Relaxed surfaces of B2Ti4N2Ge (P-6m2)

Miller indices refer to the conventional cell with roughly a = 3.0 Å, c = 12.2 Å. A slab's termination, or an adsorbate's site, needn't be the most stable one. Unless it was free, the lattice is the bulk crystal's, which may come from another functional.

A (0001) slab (2 B, 1 Ge, 2 N and 4 Ti atoms), relaxed in r2SCAN with the first 4 atoms held:
9
Lattice="3.0186 0 0 -1.5093 2.6142 0 0 0 24.7471" pbc="T T F"
N 0 1.743 10.513
Ti 0 0 11.764
B 1.509 0.871 13.406
B 0 1.743 13.406
Ge 0 0 7.176
Ti 1.509 0.871 9.433
Ti 0 0 15.018
N 0 1.743 16.325
Ti 1.509 0.871 17.335

A (10-10) slab (8 B, 4 Ge, 8 N and 16 Ti atoms), relaxed in r2SCAN with the first 15 atoms held:
36
Lattice="3.0186 0 0 0 12.112 0 0 0 26.8996" pbc="T T F"
Ti 0 1.642 11.707
Ge 0 6.056 11.707
Ti 0 10.47 11.707
B 1.509 0 12.578
N 1.509 2.893 12.578
N 1.509 9.219 12.578
B 0 0 13.45
Ti 0 3.991 13.45
Ti 0 8.121 13.45
Ti 1.509 1.642 14.321
Ge 1.509 6.056 14.321
Ti 1.509 10.47 14.321
B 0 0 15.193
N 0 2.893 15.193
N 0 9.219 15.193
B 1.509 0 7.71
B 0 0 8.19
Ti 1.509 1.658 9.243
Ti 1.509 10.454 9.243
N 0 2.959 9.919
N 0 9.153 9.919
B 0 0 9.979
Ti 1.509 3.951 10.84
Ti 1.509 8.161 10.84
B 1.509 0 10.851
Ti 1.509 4.004 16.03
Ti 1.509 8.108 16.03
B 1.509 0 16.084
Ti 0 1.725 16.873
Ge 0 6.056 16.934
Ti 0 10.387 16.873
N 1.509 2.814 17.84
N 1.509 9.298 17.84
Ti 0 4.024 18.52
Ti 0 8.088 18.52
Ge 1.509 6.056 19.51

A (10-11) slab (10 B, 5 Ge, 10 N and 20 Ti atoms), relaxed in r2SCAN with the first 18 atoms held:
45
Lattice="3.0186 0 0 1.5093 12.3909 0 0 0 28.4081" pbc="T T F"
Ti 1.509 9.683 11.768
Ti 1.509 2.982 12.105
N 3.019 8.276 12.356
Ti 3.019 0.502 12.461
Ti 1.509 7.019 12.976
B 3.019 11.104 12.966
Ge 3.019 4.817 13.392
N 1.509 1.541 13.577
B 1.509 10.92 13.818
Ti 3.019 9.132 14.323
Ti 3.019 2.431 14.66
N 1.509 7.724 14.911
Ti 3.019 12.341 15.016
Ti 3.019 6.467 15.531
B 1.509 10.552 15.521
Ge 1.509 4.265 15.947
N 3.019 0.99 16.132
B 3.019 10.369 16.373
Ti 3.019 1.452 7.589
B 3.019 12.163 7.913
N 1.509 2.609 8.413
B 1.509 11.883 8.627
Ti 3.019 10.236 9.339
Ti 3.019 3.448 9.483
N 1.509 8.806 9.753
Ti 1.509 1.006 9.946
Ti 3.019 7.631 10.405
B 1.509 11.628 10.426
Ge 1.509 5.408 10.59
N 3.019 2.125 11.018
B 3.019 11.451 11.272
Ti 1.509 8.591 16.817
Ti 1.51 1.881 17.178
N 3.018 7.216 17.442
Ti 1.509 11.776 17.651
Ti 1.508 5.928 18.035
B 3.018 10.025 18.171
Ge 3.018 3.729 18.474
N 1.51 0.469 18.74
B 1.509 9.677 18.865
Ti 3.018 8.002 19.332
Ti 3.019 1.447 19.651
N 1.509 6.685 20.057
Ti 3.018 5.386 20.456
Ge 1.509 3.209 21.045

A (10-12) slab (10 B, 5 Ge, 10 N and 20 Ti atoms), relaxed in r2SCAN with the first 15 atoms held:
45
Lattice="3.0186 0 0 0 13.1923 0 0 0 26.8317" pbc="T T F"
Ge 1.509 4.524 11.5
Ti 0 6.765 11.518
Ti 0 12.627 12.15
Ti 1.509 1.938 12.281
B 1.509 10.775 12.3
B 0 10.429 13.1
Ti 1.509 8.577 13.249
N 1.509 0.239 13.446
N 0 7.083 13.553
Ge 0 3.488 13.9
Ti 1.509 5.729 13.918
Ti 1.509 11.591 14.55
Ti 0 0.901 14.681
B 0 9.739 14.7
B 1.509 9.393 15.5
Ti 0 1.313 7.556
B 1.509 12.799 7.557
B 0 12.391 8.206
N 1.509 2.273 8.598
Ti 1.509 10.63 8.588
N 0 9.142 8.715
Ge 0 5.603 8.962
Ti 1.509 7.861 9.13
Ti 1.509 0.434 9.802
Ti 0 2.991 9.751
B 0 11.793 9.914
B 1.509 11.456 10.709
Ti 0 9.641 10.878
N 0 1.316 11.059
N 1.509 8.115 11.137
Ti 0 7.56 15.596
N 0 12.406 15.846
N 1.509 6.082 15.931
Ge 1.509 2.424 16.321
Ti 0 4.696 16.265
Ti 0 10.52 16.99
Ti 1.509 13.113 17.064
B 1.509 8.702 17.197
B 0 8.229 17.808
Ti 1.509 6.482 17.939
N 1.509 11.397 18.285
N 0 5.045 18.397
Ti 1.509 3.698 18.522
Ge 0 1.424 19.101
Ti 0 12.119 19.321

A (20-21) slab (16 B, 8 Ge, 16 N and 32 Ti atoms), relaxed in r2SCAN with the first 32 atoms held:
72
Lattice="3.0186 0 0 1.5093 24.3647 0 0 0 27.4789" pbc="T T F"
Ti 1.509 22.171 11.506
N 3.019 14.545 11.559
Ti 1.509 7.607 11.687
Ti 3.019 1.071 11.858
B 1.509 11.575 12.115
N 3.019 20.834 12.238
Ge 3.019 5.46 12.332
Ti 1.509 15.543 12.543
B 3.019 23.71 12.548
Ti 3.019 9.849 12.805
N 1.509 2.222 12.859
Ti 1.509 19.649 12.986
Ti 3.019 13.113 13.158
B 1.509 23.617 13.415
N 1.509 8.511 13.537
Ge 3.019 17.502 13.631
Ti 3.019 3.22 13.843
B 1.509 11.388 13.848
Ti 3.019 21.891 14.105
N 1.509 14.264 14.158
Ti 3.019 7.326 14.286
Ti 1.509 0.791 14.457
B 3.019 11.294 14.714
N 1.509 20.553 14.837
Ge 1.509 5.18 14.931
Ti 3.019 15.262 15.142
B 1.509 23.43 15.147
Ti 1.509 9.568 15.404
N 3.019 1.942 15.458
Ti 3.019 19.368 15.585
Ti 1.509 12.833 15.757
B 3.019 23.336 16.014
B 3.019 24.263 7.701
Ti 3.018 13.528 8.215
B 1.509 24.209 8.181
B 1.509 11.89 8.709
N 1.509 14.77 8.916
Ti 3.018 22.448 9.044
Ti 1.509 1.365 9.413
B 3.018 11.678 9.446
N 1.509 21.092 9.569
Ti 3.019 15.717 9.899
B 1.509 24.003 9.964
N 3.019 2.583 10.227
Ti 1.509 10.116 10.343
Ti 3.019 19.997 10.365
Ti 1.509 13.34 10.6
Ge 1.509 17.79 10.786
B 3.019 23.901 10.83
N 3.019 8.722 10.913
Ti 1.509 3.47 11.248
B 3.019 11.627 11.26
N 3.019 8.269 16.129
Ge 1.509 17.226 16.242
Ti 1.509 2.959 16.408
B 3.019 11.143 16.539
Ti 1.509 21.543 16.637
Ti 1.509 7.051 16.849
N 3.019 14.003 16.787
Ti 3.019 0.603 17.001
B 1.509 10.887 17.285
Ge 3.019 4.912 17.516
N 3.019 20.368 17.495
Ti 1.51 15.053 17.615
Ti 3.019 9.263 17.929
Ti 1.509 19.091 18.044
N 1.509 1.58 18.081
N 1.509 8.014 18.784
Ge 3.019 16.966 18.823
Ti 3.019 2.715 18.88
Ti 3.019 6.76 19.313
Ge 1.51 4.631 20.082

A (10-13) slab (10 B, 5 Ge, 10 N and 20 Ti atoms), relaxed in r2SCAN with the first 16 atoms held:
45
Lattice="3.0186 0 0 1.5093 14.4294 0 0 0 24.8559" pbc="T T F"
Ge 1.509 3.663 10.532
Ti 3.019 8.789 10.737
N 1.509 7.265 10.788
Ti 1.509 0.982 10.873
Ti 3.019 5.869 10.923
B 1.509 10.64 10.898
N 3.019 13.543 11.739
B 1.509 9.693 12.361
Ti 3.019 11.545 12.521
Ge 3.019 2.242 12.726
Ti 1.509 7.368 12.931
N 3.019 5.844 12.982
Ti 1.509 4.449 13.117
B 3.019 9.22 13.092
Ti 1.509 13.991 13.067
N 1.509 12.122 13.933
N 1.509 1.708 7.494
B 1.509 12.523 8.039
Ge 3.019 5.106 8.207
Ti 3.019 14.311 8.214
Ti 3.019 2.362 8.413
N 3.019 8.673 8.537
B 3.019 12.014 8.588
Ti 1.509 7.337 8.748
Ti 1.509 10.19 8.66
N 3.019 0.516 9.542
B 3.019 11.106 10.159
Ti 1.509 12.93 10.376
B 3.019 8.265 14.56
Ti 1.509 10.089 14.727
Ge 1.509 0.771 14.95
Ti 3.018 5.965 15.083
N 1.509 4.456 15.167
Ti 3.018 3.026 15.267
B 1.509 7.79 15.309
Ti 3.019 12.586 15.269
N 3.019 10.721 16.168
Ti 3.019 8.634 16.843
B 1.509 6.865 16.926
Ti 1.509 4.509 17.217
Ti 1.508 1.663 17.337
N 3.018 3.015 17.433
B 3.018 6.261 17.381
Ti 1.509 11.099 17.422
Ge 1.509 13.72 17.403

A (20-23) slab (18 B, 9 Ge, 18 N and 36 Ti atoms), relaxed in r2SCAN with the first 31 atoms held:
81
Lattice="3.0186 0 0 1.5093 25.4619 0 0 0 27.2516" pbc="T T F"
Ti 1.509 22.29 11.313
B 1.509 11.255 11.404
N 3.019 20.831 11.756
Ti 1.509 2.455 12.219
B 3.019 10.986 12.233
Ti 1.509 19.518 12.247
N 1.509 14.007 12.295
Ti 1.509 25.413 12.324
Ge 3.019 17.285 12.44
Ti 1.509 9.156 12.556
B 3.019 23.583 12.648
N 3.019 7.697 13
N 1.509 0.874 13.539
Ti 1.509 6.384 13.491
Ti 3.019 14.783 13.462
B 1.509 23.315 13.477
Ti 1.509 12.28 13.568
Ge 3.019 4.151 13.684
Ti 3.019 21.484 13.8
B 3.019 10.45 13.891
N 1.509 20.025 14.244
Ti 3.019 1.65 14.706
B 1.509 10.181 14.72
Ti 3.019 18.712 14.734
N 3.019 13.202 14.782
Ti 3.019 24.608 14.811
Ge 1.509 16.48 14.927
Ti 3.019 8.351 15.044
B 1.509 22.778 15.135
N 1.509 6.892 15.487
Ti 1.509 13.978 15.949
Ti 3.019 1.374 7.571
B 3.019 25.132 7.725
B 1.509 24.779 8.406
N 1.509 2.444 8.505
Ti 1.509 13.725 8.808
B 3.019 12.027 8.963
Ti 3.019 23.07 8.956
N 1.509 21.595 9.226
B 1.509 11.68 9.649
Ti 3.019 3.176 9.657
N 3.019 14.774 9.766
Ge 1.509 18.106 9.819
Ti 3.019 20.364 9.77
Ti 1.509 0.698 9.872
Ti 3.019 9.958 10.195
B 1.509 24.352 10.17
N 1.509 8.497 10.466
Ge 1.509 5.021 10.945
Ti 1.509 15.585 10.855
Ti 3.019 7.247 10.989
B 3.019 24.093 10.995
N 3.019 1.707 11.051
Ti 3.019 13.052 11.126
N 3.019 0.083 16.028
Ti 3.019 5.561 15.952
B 3.019 22.518 15.982
Ti 3.019 11.437 16.137
Ge 1.509 3.314 16.208
Ti 1.509 20.702 16.232
B 1.509 9.637 16.489
N 3.019 19.268 16.711
Ti 1.509 0.901 17.177
B 3.019 9.233 17.163
Ti 1.509 17.929 17.171
N 1.509 12.407 17.334
Ti 1.509 23.78 17.341
Ge 3.019 15.696 17.397
Ti 1.509 7.501 17.452
B 3.019 21.995 17.725
N 3.019 6.108 18.038
Ti 1.509 4.781 18.294
Ti 3.019 13.291 18.338
B 1.509 21.579 18.376
N 3.019 24.769 18.553
Ti 3.019 19.86 18.673
Ge 3.019 2.575 19.079
N 1.509 18.48 19.263
Ti 3.019 0.114 19.522
Ti 3.019 17.146 19.529
Ge 1.509 14.92 19.893

A (10-14) slab (12 B, 6 Ge, 12 N and 24 Ti atoms), relaxed in r2SCAN with the first 20 atoms held:
54
Lattice="3.0186 0 0 0 16.0014 0 0 0 25.9432" pbc="T T F"
B 1.509 9.737 10.678
Ge 0 1.167 11.338
Ti 0 14.467 11.308
N 0 12.497 11.909
Ti 1.509 3.3 12.028
B 1.509 8.599 11.997
N 0 4.7 12.085
Ti 1.509 6.217 12.244
Ti 0 10.411 12.411
B 0 8.029 12.657
Ti 1.509 12.758 13.286
Ge 1.509 15.46 13.317
N 1.509 10.788 13.888
Ti 0 1.591 14.006
B 0 6.89 13.976
N 1.509 2.992 14.064
Ti 0 4.509 14.222
Ti 1.509 8.702 14.389
B 1.509 6.321 14.636
Ti 0 11.05 15.265
Ge 0 4.557 7.237
Ti 0 1.697 7.478
N 0 15.846 8.008
Ti 1.509 6.767 8.11
N 0 8.112 8.079
B 1.509 12.032 8.083
Ti 1.509 9.617 8.4
Ti 0 13.805 8.507
B 0 11.441 8.557
Ti 1.509 0.125 9.308
Ge 1.509 2.888 9.308
N 1.509 14.157 9.917
Ti 0 4.988 10.049
B 0 10.316 10.008
N 1.509 6.408 10.09
Ti 0 7.949 10.295
Ti 1.509 12.098 10.453
Ge 0 13.696 15.329
B 1.509 5.171 15.932
N 0 9.089 15.923
Ti 1.509 15.905 15.953
N 0 1.339 16.05
Ti 1.509 2.838 16.172
Ti 0 6.947 16.362
B 0 4.602 16.605
Ti 1.509 9.178 17.238
Ge 1.509 11.867 17.601
N 1.509 7.327 17.805
Ti 0 14.277 17.815
Ti 0 1.129 18.091
Ti 1.509 5.339 18.15
N 1.509 15.606 18.097
B 0 3.537 18.15
B 1.509 2.865 18.501
